Relaxed crystal structures

Zr4RhCd (P4/mmm), relaxed in r2SCAN:
{"group": "P4/mmm", "cell": {"a": 3.317, "c": 11.425}, "sites": [["Zr", "2g", 0, 0, 0.3224], ["Zr", "2h", 0.5, 0.5, 0.142], ["Rh", "1a", 0, 0, 0], ["Cd", "1d", 0.5, 0.5, 0.5]]}

Zr2Rh (I4/mmm), relaxed in r2SCAN:
{"group": "I4/mmm", "cell": {"a": 3.302, "c": 10.598}, "sites": [["Zr", "4e", 0, 0, 0.3457], ["Rh", "2a", 0, 0, 0]]}
